Relaxed crystal structures

CrVN2 (P4/mmm), relaxed in r2SCAN:
{"group": "P4/mmm", "cell": {"a": 2.92, "c": 4.184}, "sites": [["Cr", "1a", 0, 0, 0], ["V", "1d", 0.5, 0.5, 0.5], ["N", "1c", 0.5, 0.5, 0], ["N", "1b", 0, 0, 0.5]]}

AlCr3N4 (I4/mmm), relaxed in r2SCAN:
{"group": "I4/mmm", "cell": {"a": 4.13, "c": 8.244}, "sites": [["Al", "2a", 0, 0, 0], ["Cr", "2b", 0, 0, 0.5], ["Cr", "4d", 0, 0.5, 0.25], ["N", "4c", 0, 0.5, 0], ["N", "4e", 0, 0, 0.2445]]}

Li3CrN3 (C2221), relaxed in r2SCAN:
{"group": "C222_1", "cell": {"a": 4.738, "b": 12.911, "c": 4.541}, "sites": [["Cr", "4b", 0, 0.0825, 0.25], ["Li", "4b", 0, 0.4492, 0.25], ["Li", "4b", 0, 0.2726, 0.25], ["Li", "4b", 0, 0.7586, 0.25], ["N", "4a", 0.189, 0, 0], ["N", "8c", 0.222, 0.1584, 0.4437]]}

Li9Cr2N7 (R3), relaxed in r2SCAN:
{"group": "R3", "cell": {"a": 8.868, "c": 7.774}, "sites": [["N", "3a", 0, 0, 0], ["Cr", "3a", 0, 0, 0.2298], ["Cr", "3a", 0, 0, 0.7576], ["N", "9b", 0.98, 0.1741, 0.2998], ["N", "9b", 0.0439, 0.8492, 0.672], ["Li", "9b", 0.9442, 0.192, 0.0427], ["Li", "9b", 0.9496, 0.1825, 0.5544], ["Li", "9b", 0.0354, 0.771, 0.4006]]}

Li9Cr2N7 (P1), relaxed in r2SCAN:
{"group": "P1", "cell": {"a": 4.871, "b": 5.897, "c": 7.269, "alpha": 102.05, "beta": 96, "gamma": 60.89}, "sites": [["N", "1a", 0.01, 0.98, 0.005], ["Cr", "1a", 0.1798, 0.1008, 0.2177], ["Cr", "1a", 0.8829, 0.8642, 0.7819], ["N", "1a", 0.2426, 0.3406, 0.1718], ["N", "1a", 0.7899, 0.6398, 0.8198], ["N", "1a", 0.5193, 0.843, 0.2823], ["N", "1a", 0.5409, 0.1253, 0.7193], ["N", "1a", 0.926, 0.2471, 0.4097], ["N", "1a", 0.1566, 0.7194, 0.6009], ["Li", "1a", 0.3559, 0.9445, -0.1453], ["Li", "1a", 0.5637, 0.2988, 0.9943], ["Li", "1a", 0.8901, 0.7026, 0.0852], ["Li", "1a", 0.932, 0.5671, 0.3792], ["Li", "1a", 0.1338, 0.3918, 0.6507], ["Li", "1a", 0.3013, -0.0468, 0.5262], ["Li", "1a", 0.7496, 0.0223, 0.4545], ["Li", "1a", 0.604, 0.4377, 0.6678], ["Li", "1a", 0.4622, 0.5205, 0.3375]]}

Li9Cr2N7 (C2), relaxed in r2SCAN:
{"group": "C2", "cell": {"a": 10.283, "b": 4.689, "c": 7.227, "beta": 99.06}, "sites": [["Li", "2a", 0, 0, 0], ["Li", "4c", 0.1026, 0.0526, 0.4513], ["Li", "4c", 0.1664, 0.5524, 0.4271], ["Li", "4c", 0.1982, 0.0483, 0.1568], ["Li", "4c", 0.2132, 0.534, 0.1305], ["Cr", "4c", 0.0702, 0.5128, 0.7212], ["N", "2b", 0, 0.7053, 0.5], ["N", "4c", 0.0577, 0.3118, 0.227], ["N", "4c", 0.1385, 0.7406, 0.8934], ["N", "4c", 0.1987, 0.3144, 0.6569]]}

Li3AlCrN4 (I-4), relaxed in r2SCAN:
{"group": "I-4", "cell": {"a": 4.903, "c": 7.758}, "sites": [["Li", "2a", 0, 0, 0], ["Li", "4f", 0, 0.5, 0.5844], ["Al", "2b", 0, 0, 0.5], ["Cr", "2c", 0, 0.5, 0.25], ["N", "8g", 0.1807, 0.2784, 0.3817]]}

Li3AlCrN4 (P-42m), relaxed in r2SCAN:
{"group": "P-42m", "cell": {"a": 4.274, "c": 4.72}, "sites": [["Cr", "1a", 0, 0, 0], ["Al", "1d", 0.5, 0.5, 0], ["Li", "1b", 0.5, 0.5, 0.5], ["Li", "2f", 0.5, 0, 0.5], ["N", "4n", 0.238, 0.238, 0.2158]]}

Li4MnCrN4 (Pmmn), relaxed in r2SCAN:
{"group": "Pmmn", "origin": 1, "cell": {"a": 6.4, "b": 6.508, "c": 4.802}, "sites": [["Cr", "2a", 0, 0, 0.2085], ["Mn", "2b", 0, 0.5, 0.8156], ["N", "4f", 0.2303, 0, 0.4061], ["N", "4e", 0, 0.2283, 0.014], ["Li", "8g", 0.2517, 0.3067, 0.26]]}

Li9Cr3N8 (Pmm2), relaxed in r2SCAN:
{"group": "Pmm2", "cell": {"a": 6.323, "b": 6.419, "c": 4.803}, "sites": [["Cr", "1a", 0, 0, 0.21], ["Cr", "1d", 0.5, 0.5, 0.8049], ["Cr", "1c", 0.5, 0, 0.1951], ["Li", "1b", 0, 0.5, 0.8198], ["N", "2e", 0.2516, 0, 0.4107], ["N", "2h", 0.5, 0.2572, 1.0033], ["N", "2g", 0, 0.2241, 0.0242], ["N", "2f", 0.2798, 0.5, 0.6056], ["Li", "4i", 0.2503, 0.3097, 0.2704], ["Li", "4i", 0.2421, 0.1967, 0.75]]}
